Relaxed structures from a DFT study of Y in place of Hf at the 180° domain wall on (010) in polar orthorhombic (Pca21) Hf0.5Zr0.5O2

They can include metastable forms and reference structures, such as a clean host or a free molecule. Learned potentials proposed many of the starting structures, and made any amorphous part.

The defect with the wall at one place (Hf35O144YZr36, charge -1), relaxed in r2SCAN+rVV10:
216
Lattice="5.1317 5.1459 0 -5.1317 5.1459 0 -0.1267 0.0529 44.6386" pbc="T T T"
O 1.253 3.728 0.008
O -1.294 3.998 0.015
O 3.837 3.998 0.015
O -3.905 6.204 0.016
O 1.226 6.204 0.016
O 1.253 8.874 0.008
Hf 0.007 2.513 1.174
Zr -2.521 5.232 1.193
Zr 2.611 5.233 1.194
Hf 0.007 7.659 1.174
O -0.807 0.806 2.228
O 1.755 1.901 2.191
O -0.807 5.951 2.229
O 1.755 7.047 2.191
O -0.907 3.41 2.733
O -0.907 8.556 2.733
O -3.472 4.443 2.78
O 1.659 4.443 2.78
Zr -2.622 2.739 3.806
Zr 2.51 2.739 3.806
Hf -0.058 5.035 3.823
Hf -0.058 10.181 3.823
O -1.31 1.421 4.799
O -3.894 6.359 4.795
O 1.238 6.359 4.794
O -1.31 6.567 4.799
O 1.243 3.79 5.158
O -1.305 3.989 5.155
O 3.827 3.989 5.155
O 1.243 8.936 5.158
Hf -0.049 2.459 6.127
Zr -2.613 5.317 6.137
Zr 2.518 5.317 6.137
Hf -0.05 7.605 6.127
O 1.706 1.887 7.147
O 1.706 7.033 7.147
O -0.856 5.952 7.188
O 4.275 5.952 7.188
O -0.782 3.366 7.744
O -0.783 8.512 7.744
O -3.358 4.47 7.772
O 1.774 4.47 7.772
Zr -2.539 2.7 8.757
Zr 2.593 2.7 8.757
Hf 0.013 5.069 8.772
Hf 0.013 10.214 8.772
O -3.795 6.289 9.849
O 1.337 6.289 9.849
O -1.214 1.483 9.864
O -1.214 6.629 9.864
O 1.234 3.659 10.013
O -1.318 4.106 10.022
O 3.813 4.106 10.021
O 1.234 8.805 10.013
Hf -0.082 2.595 11.191
Zr -2.653 5.187 11.187
Zr 2.479 5.187 11.187
Hf -0.082 7.741 11.19
O 1.209 1.553 12.416
O -1.375 3.617 12.416
O -3.959 4.162 12.41
O 1.172 4.162 12.41
O -1.345 6.226 12.425
O 3.787 6.226 12.426
O 1.209 6.699 12.416
O -1.375 8.763 12.415
Hf -0.07 0.049 13.681
Zr 2.501 2.581 13.683
Hf -0.071 5.195 13.681
Zr 2.501 7.727 13.683
O 1.162 3.677 14.814
O -1.39 4.11 14.823
O 3.742 4.11 14.822
O 1.161 8.823 14.814
O -1.456 1.476 14.987
O -4.038 6.302 14.976
O 1.094 6.302 14.975
O -1.456 6.622 14.987
Hf -0.153 2.712 16.091
Zr -2.734 5.071 16.108
Zr 2.399 5.071 16.107
Hf -0.154 7.858 16.091
O -1.937 3.291 17.052
O 3.194 3.29 17.05
O 0.62 4.426 17.081
O 0.619 9.573 17.079
O 0.733 1.829 17.659
O -1.827 5.885 17.697
O 3.305 5.885 17.698
O 0.735 6.974 17.658
Hf -0.058 0.181 18.741
Hf -0.058 5.328 18.739
Zr -2.625 7.594 18.73
Zr 2.508 7.592 18.731
O -1.354 3.968 19.648
O 3.776 3.967 19.646
O 1.196 8.948 19.648
O 1.195 3.804 19.654
O -1.339 1.38 20.064
O -3.922 6.391 20.057
O 1.21 6.388 20.057
O -1.339 6.527 20.06
Hf -0.068 2.765 21.024
Zr -2.637 5.011 21.033
Zr 2.498 5.011 21.036
Hf -0.068 7.91 21.024
O -1.944 3.237 21.937
O -1.942 8.382 21.938
O 0.615 4.491 21.973
O 0.601 9.648 21.951
O 0.643 1.909 22.679
O -1.901 5.822 22.702
O 3.225 5.814 22.714
O 0.652 7.048 22.673
Hf -0.026 0.192 23.691
Hf -0.033 5.348 23.692
Zr -2.597 7.578 23.682
Zr 2.545 7.575 23.682
O 1.251 8.974 24.51
O 1.243 3.836 24.577
O -1.308 3.936 24.562
O 3.823 3.934 24.572
O -1.299 1.355 25.04
O -3.876 6.409 24.998
O 1.246 6.423 25.02
O -1.306 6.516 25.016
Hf -0.026 7.929 25.947
Hf -0.027 2.777 25.959
Zr -2.59 4.993 25.965
Zr 2.516 5.003 25.967
O -4.412 4.476 26.798
O -1.892 3.235 26.899
O 0.588 4.549 26.87
O -1.871 8.43 26.919
O 0.712 1.995 27.605
O -1.934 5.818 27.68
O 3.019 5.835 27.685
O 0.559 7.121 27.688
Y -0.072 0.169 28.598
Hf -0.048 5.351 28.618
Zr -2.613 7.578 28.634
Zr 2.495 7.594 28.633
O -1.326 3.95 29.548
O 1.203 3.853 29.534
O 3.742 3.885 29.625
O 1.253 8.927 29.636
O -1.388 1.408 30.037
O 1.194 6.393 29.998
O -1.322 6.488 30.005
O -3.871 6.474 30.062
Hf -0.059 2.772 30.891
Zr -2.629 5.012 30.904
Zr 2.496 5.01 30.904
Hf -0.072 7.907 30.911
O -1.925 3.268 31.896
O -4.531 4.498 31.903
O 0.616 4.489 31.896
O -1.936 8.398 31.915
O 0.567 1.938 32.644
O 0.597 7.068 32.628
O -1.964 5.816 32.654
O 3.159 5.811 32.656
Hf -0.094 0.199 33.565
Hf -0.089 5.341 33.563
Zr -2.661 7.581 33.564
Zr 2.485 7.585 33.554
O 1.189 3.832 34.521
O -1.357 3.95 34.522
O 3.772 3.95 34.525
O 1.192 8.974 34.515
O -1.377 1.383 34.957
O -3.96 6.393 34.958
O 1.173 6.395 34.951
O -1.373 6.525 34.954
Hf -0.088 2.768 35.843
Zr -2.654 5.011 35.848
Zr 2.477 5.014 35.849
Hf -0.086 7.914 35.84
O -1.948 3.257 36.831
O -1.949 8.402 36.831
O 0.607 4.475 36.857
O 0.608 9.62 36.856
O 0.571 1.916 37.557
O -1.981 5.818 37.58
O 3.151 5.818 37.581
O 0.573 7.061 37.554
Hf -0.117 0.189 38.504
Hf -0.118 5.336 38.505
Zr -2.685 7.589 38.495
Zr 2.447 7.589 38.496
O 1.159 3.811 39.484
O -1.389 3.963 39.48
O 3.743 3.963 39.48
O 1.159 8.957 39.484
O -1.401 1.411 39.873
O -3.982 6.36 39.867
O 1.15 6.361 39.867
O -1.4 6.557 39.872
Hf -0.095 2.748 40.795
Zr -2.662 5.029 40.812
Zr 2.47 5.029 40.812
Hf -0.095 7.894 40.795
O -1.781 3.358 41.888
O -4.347 4.338 41.937
O 0.784 4.338 41.937
O -1.781 8.505 41.889
O 0.61 1.815 42.412
O 0.61 6.96 42.412
O -1.954 5.884 42.453
O 3.178 5.884 42.453
Zr 2.315 2.552 43.414
Hf -0.209 5.256 43.44
Hf 4.923 5.256 43.44
Zr 2.315 7.698 43.413
O -1.45 1.575 44.622
O -1.45 6.721 44.622

The defect with the wall at one place (Hf35O144YZr36, charge -1), relaxed in r2SCAN+rVV10:
216
Lattice="5.1317 5.1459 0 -5.1317 5.1459 0 -0.1267 0.0529 44.6386" pbc="T T T"
O -3.867 6.199 0.011
O 1.264 6.199 0.011
Hf 0.017 2.53 1.193
Zr -2.505 5.216 1.222
Zr 2.627 5.216 1.223
Hf 0.017 7.676 1.194
O -0.82 0.836 2.226
O 1.744 1.877 2.182
O -0.822 5.984 2.228
O 1.743 7.022 2.184
O -1.025 3.463 2.666
O -3.59 4.398 2.717
O 1.542 4.397 2.715
O -1.023 8.609 2.667
Zr -2.683 2.749 3.815
Zr 2.45 2.747 3.814
Hf -0.117 5.029 3.832
Hf -0.116 10.176 3.833
O 1.19 1.217 4.752
O -1.362 1.422 4.758
O 1.189 6.362 4.754
O -1.362 6.565 4.764
O 1.178 3.813 5.14
O -1.371 3.97 5.138
O 3.76 3.966 5.136
O 1.177 8.96 5.145
Hf -0.096 2.443 6.124
Zr -2.66 5.335 6.136
Zr 2.474 5.335 6.132
Hf -0.096 7.588 6.124
O 1.769 1.963 7.04
O 1.771 7.107 7.04
O -0.788 5.864 7.076
O 4.358 5.851 7.053
O -0.833 3.307 7.764
O -3.404 4.53 7.806
O 1.72 4.521 7.793
O -0.824 8.447 7.77
Zr -2.715 2.774 8.78
Zr 2.428 2.771 8.78
Hf -0.137 5.002 8.79
Hf -0.144 10.159 8.789
O 3.712 6.523 9.609
O 1.14 1.268 9.671
O 1.14 6.411 9.662
O -1.412 6.516 9.676
O 1.137 3.833 10.112
O -1.414 3.927 10.117
O 3.707 3.941 10.094
O 1.13 8.994 10.138
Hf -0.143 2.421 11.046
Zr -2.685 5.346 11.066
Zr 2.422 5.356 11.063
Hf -0.141 7.573 11.058
O 4.243 5.874 11.897
O 1.702 1.919 12.018
O -0.758 5.801 11.97
O 1.723 7.115 11.998
O -0.881 8.355 12.702
O -0.729 3.229 12.786
O -3.189 4.514 12.783
O 1.764 4.53 12.777
Zr -2.663 2.755 13.73
Zr 2.444 2.771 13.733
Hf -0.12 4.999 13.716
Y -0.096 10.18 13.697
O 1.159 6.398 14.648
O -1.37 6.497 14.634
O 1.222 1.317 14.725
O -1.421 1.423 14.736
O 1.154 3.859 15.101
O -1.362 3.958 15.096
O 1.22 8.94 15.135
O 3.703 3.876 15.159
Hf -0.097 2.443 16.011
Zr -2.664 5.339 16.003
Zr 2.461 5.337 16.004
Hf -0.109 7.579 15.99
O 1.757 1.946 17.021
O -0.795 5.867 17.003
O 4.351 5.857 17.009
O 1.747 7.076 17.002
O -0.767 3.287 17.722
O -3.328 4.533 17.75
O 1.795 4.529 17.747
O -0.737 8.416 17.738
Zr -2.643 2.76 18.651
Zr 2.503 2.763 18.661
Hf -0.07 5.013 18.66
Hf -0.065 10.154 18.662
O -1.35 1.386 19.633
O -3.932 6.389 19.643
O 1.197 6.389 19.639
O -1.347 6.528 19.639
O 1.217 3.805 20.044
O -1.33 3.974 20.04
O 3.803 3.977 20.047
O 1.22 8.948 20.047
Hf -0.083 2.447 20.948
Zr -2.645 5.324 20.961
Zr 2.485 5.327 20.959
Hf -0.082 7.594 20.951
O 1.678 1.885 22.003
O -0.884 5.954 22.043
O 4.248 5.954 22.041
O 1.679 7.031 22.003
O -0.762 3.351 22.612
O -3.337 4.483 22.643
O 1.796 4.483 22.642
O -0.76 8.497 22.615
Zr -2.538 2.703 23.581
Zr 2.594 2.703 23.58
Hf 0.014 5.064 23.598
Hf 0.013 10.211 23.598
O -1.24 1.473 24.723
O -3.822 6.299 24.712
O 1.31 6.299 24.711
O -1.24 6.619 24.723
O 1.252 3.663 24.872
O -1.299 4.1 24.881
O 3.833 4.101 24.881
O 1.252 8.809 24.873
Hf -0.071 2.581 26.007
Zr -2.643 5.193 26.006
Zr 2.488 5.193 26.006
Hf -0.072 7.727 26.007
O 1.19 1.547 27.274
O -1.313 3.612 27.285
O -3.897 4.158 27.28
O 1.234 4.158 27.279
O -1.365 6.222 27.284
O 3.767 6.222 27.284
O 1.19 6.693 27.274
O -1.313 8.758 27.286
Zr -2.629 2.589 28.502
Hf -5.198 5.179 28.498
Hf -0.067 5.179 28.498
Zr -2.629 7.735 28.502
O 1.163 3.672 29.67
O -1.389 4.115 29.677
O 3.742 4.115 29.677
O 1.163 8.817 29.67
O -4.082 6.297 29.838
O 1.05 6.297 29.837
O -1.502 1.483 29.853
O -1.502 6.629 29.854
Hf -0.178 2.714 30.915
Zr -2.756 5.071 30.929
Zr 2.376 5.071 30.929
Hf -0.178 7.86 30.916
O -1.964 3.29 31.907
O 0.592 4.431 31.934
O -1.964 8.436 31.907
O 0.592 9.577 31.934
O 0.66 1.845 32.527
O 0.66 6.991 32.527
O -1.902 5.872 32.566
O 3.23 5.872 32.566
Hf -0.117 0.181 33.567
Hf -0.117 5.327 33.567
Zr -2.684 7.597 33.556
Zr 2.447 7.597 33.556
O 1.142 3.805 34.512
O -1.407 3.968 34.509
O 3.725 3.968 34.509
O 1.142 8.951 34.512
O -1.409 1.387 34.917
O -3.992 6.387 34.915
O 1.139 6.387 34.914
O -1.409 6.533 34.917
Hf -0.13 2.763 35.854
Zr -2.697 5.016 35.861
Zr 2.435 5.016 35.861
Hf -0.13 7.909 35.854
O -1.99 3.252 36.811
O 0.565 4.481 36.836
O -1.99 8.398 36.811
O 0.565 9.627 36.836
O 0.563 1.907 37.531
O 0.563 7.053 37.531
O -1.992 5.826 37.556
O 3.14 5.826 37.556
Hf -0.135 0.189 38.516
Hf -0.135 5.334 38.516
Zr -2.702 7.591 38.509
Zr 2.43 7.591 38.509
O 1.131 3.811 39.456
O -1.417 3.964 39.455
O 3.715 3.964 39.455
O 1.131 8.957 39.457
O -1.411 1.401 39.855
O -3.993 6.373 39.852
O 1.138 6.373 39.852
O -1.411 6.547 39.855
Hf -0.121 2.752 40.803
Zr -2.687 5.028 40.82
Zr 2.445 5.028 40.82
Hf -0.121 7.898 40.803
O -1.87 3.314 41.828
O -1.87 8.46 41.828
O -4.438 4.391 41.872
O 0.694 4.391 41.871
O 0.594 1.848 42.418
O 0.594 6.994 42.418
O -1.968 5.859 42.454
O 3.164 5.86 42.454
Zr 2.335 2.537 43.44
Zr 2.335 7.683 43.44
Hf -0.196 0.124 43.457
Hf -0.196 5.27 43.458
O -1.412 1.572 44.618
O 1.099 3.776 44.601
O -1.448 4.049 44.611
O 3.684 4.049 44.611
O -1.411 6.717 44.619
O 1.099 8.922 44.603

The defect with the wall at one place (Hf35O144YZr36, charge -1), relaxed in r2SCAN+rVV10:
216
Lattice="5.1317 5.1459 0 -5.1317 5.1459 0 -0.1267 0.0529 44.6386" pbc="T T T"
O -1.192 1.351 0.221
O -3.774 6.374 0.218
O 1.358 6.374 0.218
O -1.192 6.497 0.221
Hf 0.084 2.746 1.152
Zr -2.482 4.987 1.162
Zr 2.65 4.987 1.162
Hf 0.084 7.892 1.152
O -1.792 3.221 2.095
O -4.371 4.47 2.12
O 0.761 4.47 2.12
O -1.792 8.366 2.095
O 0.768 1.893 2.836
O 0.768 7.039 2.836
O -1.787 5.799 2.862
O 3.345 5.8 2.861
Hf 0.087 0.176 3.827
Hf 0.087 5.322 3.827
Zr -2.479 7.564 3.821
Zr 2.652 7.564 3.821
O -3.779 3.805 4.739
O 1.353 3.805 4.739
O -1.197 3.932 4.736
O -1.197 9.079 4.735
O -1.188 1.357 5.17
O -3.771 6.381 5.168
O 1.361 6.381 5.168
O -1.188 6.503 5.17
Hf 0.085 2.753 6.112
Zr -2.481 4.993 6.122
Zr 2.651 4.993 6.122
Hf 0.085 7.899 6.112
O -1.792 3.226 7.044
O -1.792 8.371 7.043
O -4.371 4.479 7.068
O 0.762 4.478 7.069
O 0.775 1.898 7.786
O -1.778 5.809 7.811
O 3.354 5.808 7.811
O 0.777 7.043 7.785
Hf 0.095 0.182 8.787
Hf 0.095 5.329 8.786
Zr -2.471 7.572 8.781
Zr 2.661 7.57 8.782
O -3.772 3.811 9.684
O 1.359 3.813 9.69
O -1.191 3.939 9.684
O -1.192 9.085 9.683
O -1.177 1.361 10.124
O -3.759 6.39 10.117
O 1.372 6.387 10.118
O -1.178 6.508 10.12
Hf 0.093 2.761 11.07
Zr -2.474 4.998 11.081
Zr 2.66 4.998 11.085
Hf 0.093 7.906 11.071
O -1.789 3.228 11.988
O -4.377 4.496 12.002
O 0.769 4.485 12.024
O -1.787 8.372 11.989
O 0.785 1.905 12.738
O 0.794 7.045 12.732
O -1.759 5.814 12.761
O 3.366 5.806 12.773
Hf 0.118 0.186 13.748
Hf 0.11 5.343 13.748
Zr -2.455 7.574 13.741
Zr 2.688 7.571 13.74
O -3.74 3.823 14.577
O 1.384 3.831 14.644
O -1.168 3.934 14.628
O -1.168 9.077 14.639
O -1.158 1.353 15.101
O -3.735 6.404 15.059
O 1.386 6.418 15.082
O -1.165 6.514 15.077
Hf 0.113 2.774 16.029
Zr -2.45 4.991 16.035
Zr 2.656 5.002 16.038
Hf 0.114 7.926 16.017
O -4.267 4.47 16.875
O 0.733 4.545 16.948
O -1.746 3.237 16.977
O -1.726 8.434 16.998
O 0.853 1.989 17.675
O -1.794 5.822 17.751
O 3.161 5.842 17.754
O 0.7 7.117 17.761
Y 0.059 0.167 18.676
Hf 0.083 5.349 18.696
Zr -2.481 7.579 18.714
Zr 2.626 7.596 18.71
O 1.33 3.852 19.622
O -1.2 3.954 19.637
O -3.751 3.78 19.726
O -1.263 9.035 19.714
O -1.261 1.41 20.119
O 1.321 6.392 20.08
O -3.744 6.475 20.145
O -1.195 6.492 20.086
Hf 0.067 2.773 20.982
Zr -2.502 5.014 20.997
Zr 2.622 5.013 20.996
Hf 0.055 7.909 21.003
O -1.796 3.273 21.994
O -4.401 4.499 22.002
O 0.745 4.489 21.995
O -1.806 8.403 22.013
O 0.695 1.938 22.737
O -1.838 5.823 22.747
O 3.285 5.819 22.75
O 0.725 7.067 22.721
Hf 0.025 0.203 23.664
Hf 0.03 5.344 23.663
Zr -2.543 7.588 23.664
Zr 2.603 7.591 23.654
O -3.824 3.832 24.624
O 1.304 3.836 24.628
O -1.242 3.958 24.629
O -1.244 9.104 24.632
O -1.262 1.388 25.061
O -3.846 6.4 25.063
O 1.287 6.402 25.055
O -1.259 6.53 25.058
Hf 0.024 2.776 25.954
Zr -2.541 5.018 25.959
Zr 2.589 5.021 25.96
Hf 0.026 7.922 25.951
O -1.849 3.257 26.937
O -1.85 8.403 26.937
O -4.426 4.49 26.963
O 0.704 4.491 26.964
O 0.681 1.929 27.678
O -1.872 5.823 27.702
O 3.26 5.823 27.703
O 0.683 7.074 27.676
Hf 0.002 0.205 28.627
Hf 0.001 5.351 28.627
Zr -2.566 7.593 28.617
Zr 2.566 7.593 28.618
O -3.856 3.836 29.58
O 1.276 3.836 29.58
O -1.274 3.959 29.576
O -1.274 9.105 29.576
O -1.286 1.389 30.012
O -3.869 6.407 30.009
O 1.263 6.407 30.009
O -1.286 6.535 30.011
Hf -0.003 2.78 30.913
Zr -2.569 5.023 30.92
Zr 2.563 5.023 30.92
Hf -0.003 7.926 30.913
O -1.877 3.261 31.886
O -4.457 4.499 31.912
O 0.675 4.499 31.912
O -1.877 8.407 31.887
O 0.661 1.933 32.627
O 0.661 7.079 32.628
O -1.894 5.83 32.653
O 3.238 5.83 32.653
Hf -0.02 0.211 33.587
Hf -0.02 5.356 33.587
Zr -2.586 7.598 33.579
Zr 2.545 7.598 33.579
O -3.879 3.841 34.53
O 1.253 3.841 34.53
O -1.297 3.965 34.526
O -1.297 9.111 34.526
O -1.304 1.394 34.961
O -3.887 6.414 34.959
O 1.245 6.413 34.959
O -1.304 6.54 34.961
Hf -0.023 2.787 35.873
Zr -2.589 5.028 35.88
Zr 2.543 5.028 35.88
Hf -0.024 7.932 35.873
O -1.899 3.265 36.835
O -1.899 8.411 36.835
O -4.478 4.507 36.861
O 0.654 4.507 36.861
O 0.647 1.937 37.577
O -1.908 5.837 37.602
O 3.224 5.837 37.602
O 0.647 7.083 37.577
Hf -0.034 0.217 38.547
Hf -0.034 5.362 38.547
Zr -2.6 7.604 38.539
Zr 2.532 7.604 38.539
O -3.895 3.847 39.479
O 1.237 3.847 39.479
O -1.313 3.971 39.475
O -1.313 9.117 39.475
O -1.315 1.399 39.91
O -3.897 6.42 39.908
O 1.234 6.42 39.908
O -1.315 6.545 39.91
Hf -0.037 2.793 40.832
Zr -2.602 5.033 40.84
Zr 2.529 5.033 40.84
Hf -0.037 7.939 40.832
O -1.913 3.269 41.784
O -4.492 4.515 41.809
O 0.64 4.515 41.809
O -1.913 8.415 41.784
O 0.64 1.942 42.526
O 0.64 7.088 42.526
O -1.914 5.845 42.551
O 3.217 5.845 42.551
Hf -0.04 0.223 43.506
Hf -0.04 5.369 43.506
Zr -2.607 7.611 43.499
Zr 2.525 7.61 43.499
O -3.904 3.852 44.428
O 1.228 3.852 44.428
O -1.322 3.978 44.425
O -1.322 9.124 44.425

The defect with the wall at one place (Hf35O144YZr36, charge -1), relaxed in r2SCAN+rVV10:
216
Lattice="5.1317 5.1459 0 -5.1317 5.1459 0 -0.1267 0.0529 44.6386" pbc="T T T"
O -3.821 6.204 0.008
O 1.311 6.204 0.008
Hf 0.077 2.524 1.179
Zr -2.446 5.227 1.207
Zr 2.687 5.227 1.207
Hf 0.077 7.67 1.179
O -0.743 0.823 2.215
O 1.823 1.901 2.171
O -0.743 5.969 2.216
O 1.823 7.047 2.172
O -0.906 3.446 2.687
O -3.472 4.426 2.738
O 1.66 4.426 2.738
O -0.906 8.592 2.687
Zr -2.589 2.751 3.808
Zr 2.543 2.751 3.808
Hf -0.024 5.035 3.827
Hf -0.024 10.181 3.827
O -1.267 1.424 4.762
O -3.849 6.37 4.755
O 1.283 6.371 4.756
O -1.267 6.57 4.762
O 1.275 3.818 5.144
O -1.274 3.974 5.141
O 3.858 3.974 5.141
O 1.274 8.963 5.145
Hf 0.003 2.45 6.119
Zr -2.562 5.339 6.128
Zr 2.57 5.339 6.128
Hf 0.003 7.595 6.119
O -0.695 0.728 7.078
O 1.86 1.961 7.053
O -0.696 5.875 7.08
O 1.859 7.106 7.054
O -0.716 3.314 7.767
O -3.294 4.524 7.792
O 1.838 4.522 7.792
O -0.716 8.46 7.766
Zr -2.575 2.766 8.775
Zr 2.557 2.766 8.774
Hf -0.009 5.024 8.78
Hf -0.01 10.17 8.781
O -1.268 1.403 9.691
O -3.85 6.395 9.692
O 1.282 6.392 9.695
O -1.265 6.548 9.697
O 1.264 3.819 10.1
O -1.287 3.979 10.096
O 3.844 3.976 10.093
O 1.262 8.965 10.1
Hf -0.017 2.46 11.07
Zr -2.579 5.336 11.082
Zr 2.554 5.33 11.085
Hf -0.016 7.604 11.07
O 1.78 1.926 12.042
O 1.779 7.064 12.045
O -0.772 0.779 12.061
O -0.781 5.933 12.087
O -0.743 3.366 12.677
O -3.309 4.49 12.699
O 1.813 4.497 12.712
O -0.748 8.507 12.672
Zr -2.522 2.712 13.712
Zr 2.617 2.709 13.716
Hf 0.033 5.066 13.732
Hf 0.034 10.219 13.718
O -1.131 1.494 14.726
O -3.722 6.287 14.749
O 1.394 6.3 14.782
O -1.15 6.629 14.78
O 1.218 3.665 14.933
O 3.799 4.111 14.937
O 1.2 8.816 14.907
O -1.329 4.093 14.965
Hf -0.078 2.602 16.147
Zr -2.634 5.198 16.145
Zr 2.49 5.171 16.146
Hf -0.053 7.746 16.156
O 1.23 1.54 17.322
O -3.807 4.03 17.314
O 3.701 6.36 17.279
O -1.351 8.786 17.335
O -1.253 3.689 17.413
O 1.238 4.129 17.361
O -1.366 6.259 17.376
O 1.146 6.642 17.406
Y -0.065 0.067 18.616
Zr -2.613 2.597 18.595
Hf -0.058 5.197 18.621
Zr -2.619 7.728 18.644
O 1.143 3.726 19.749
O 3.685 4.008 19.812
O -1.376 4.081 19.796
O 1.22 8.818 19.808
O -1.402 6.572 19.933
O 1.19 1.274 20.035
O -1.464 1.467 19.973
O 1.11 6.316 19.963
Hf -0.142 2.716 21.02
Zr -2.719 5.06 21.029
Zr 2.405 5.055 21.027
Hf -0.143 7.856 21.012
O -1.942 3.272 22.039
O 0.611 4.439 22.048
O -1.944 8.403 22.045
O 0.589 9.603 22.033
O 0.617 1.879 22.707
O -1.916 5.844 22.713
O 3.21 5.839 22.712
O 0.644 7.01 22.674
Hf -0.109 0.177 23.676
Hf -0.106 5.324 23.675
Zr -2.678 7.586 23.67
Zr 2.464 7.584 23.663
O 1.166 3.81 24.643
O -1.381 3.954 24.641
O 3.748 3.954 24.644
O 1.167 8.953 24.633
O -1.401 1.376 25.056
O -3.984 6.378 25.062
O 1.147 6.381 25.052
O -1.399 6.523 25.056
Hf -0.112 2.756 25.96
Zr -2.677 5.006 25.967
Zr 2.452 5.009 25.968
Hf -0.111 7.904 25.959
O -1.981 3.24 26.935
O -1.98 8.387 26.936
O 0.573 4.474 26.962
O 0.575 9.619 26.961
O 0.564 1.913 27.676
O -1.989 5.805 27.7
O 3.144 5.805 27.7
O 0.567 7.058 27.672
Hf -0.11 0.189 28.627
Hf -0.111 5.336 28.627
Zr -2.677 7.574 28.617
Zr 2.455 7.574 28.618
O 1.169 3.82 29.567
O -1.381 3.939 29.563
O 3.751 3.939 29.564
O 1.169 8.966 29.567
O -1.391 1.369 30.003
O -3.973 6.39 30.001
O 1.158 6.39 30
O -1.391 6.516 30.003
Hf -0.106 2.762 30.901
Zr -2.672 5.004 30.907
Zr 2.46 5.004 30.907
Hf -0.106 7.908 30.901
O -1.982 3.239 31.864
O 0.571 4.482 31.889
O -1.982 8.386 31.865
O 0.571 9.628 31.889
O 0.566 1.917 32.609
O -1.989 5.806 32.635
O 3.143 5.806 32.635
O 0.566 7.063 32.609
Hf -0.105 0.192 33.568
Hf -0.105 5.338 33.568
Zr -2.671 7.576 33.56
Zr 2.461 7.576 33.559
O 1.172 3.822 34.498
O -1.378 3.942 34.496
O 3.754 3.942 34.496
O 1.172 8.968 34.498
O -1.382 1.373 34.934
O -3.964 6.392 34.931
O 1.167 6.391 34.931
O -1.382 6.519 34.934
Hf -0.098 2.763 35.842
Zr 2.467 5.007 35.85
Hf -0.098 7.909 35.842
Zr -2.664 5.006 35.85
O -1.963 3.246 36.804
O 0.59 4.479 36.828
O -1.963 8.392 36.804
O 0.591 9.625 36.828
O 0.582 1.912 37.535
O 0.582 7.058 37.535
O -1.972 5.815 37.56
O 3.16 5.815 37.56
Hf -0.101 0.188 38.506
Hf -0.101 5.334 38.506
Zr -2.668 7.584 38.5
Zr 2.464 7.584 38.5
O 1.172 3.812 39.453
O -1.376 3.958 39.451
O 3.755 3.958 39.451
O 1.172 8.957 39.453
O -1.374 1.398 39.854
O -3.957 6.369 39.85
O 1.175 6.369 39.85
O -1.374 6.544 39.854
Hf -0.078 2.749 40.792
Zr -2.644 5.026 40.81
Zr 2.487 5.026 40.81
Hf -0.078 7.895 40.792
O -1.822 3.314 41.826
O -1.822 8.46 41.826
O -4.391 4.386 41.87
O 0.741 4.387 41.869
O 0.639 1.849 42.415
O 0.639 6.995 42.416
O -1.924 5.853 42.452
O 3.208 5.854 42.452
Hf -0.147 0.124 43.449
Hf -0.147 5.27 43.449
Zr -2.749 7.684 43.431
Zr 2.382 7.684 43.43
O -1.364 1.571 44.612
O 1.164 3.785 44.604
O -1.383 4.045 44.617
O 3.749 4.045 44.616
O -1.364 6.717 44.612
O 1.164 8.931 44.604
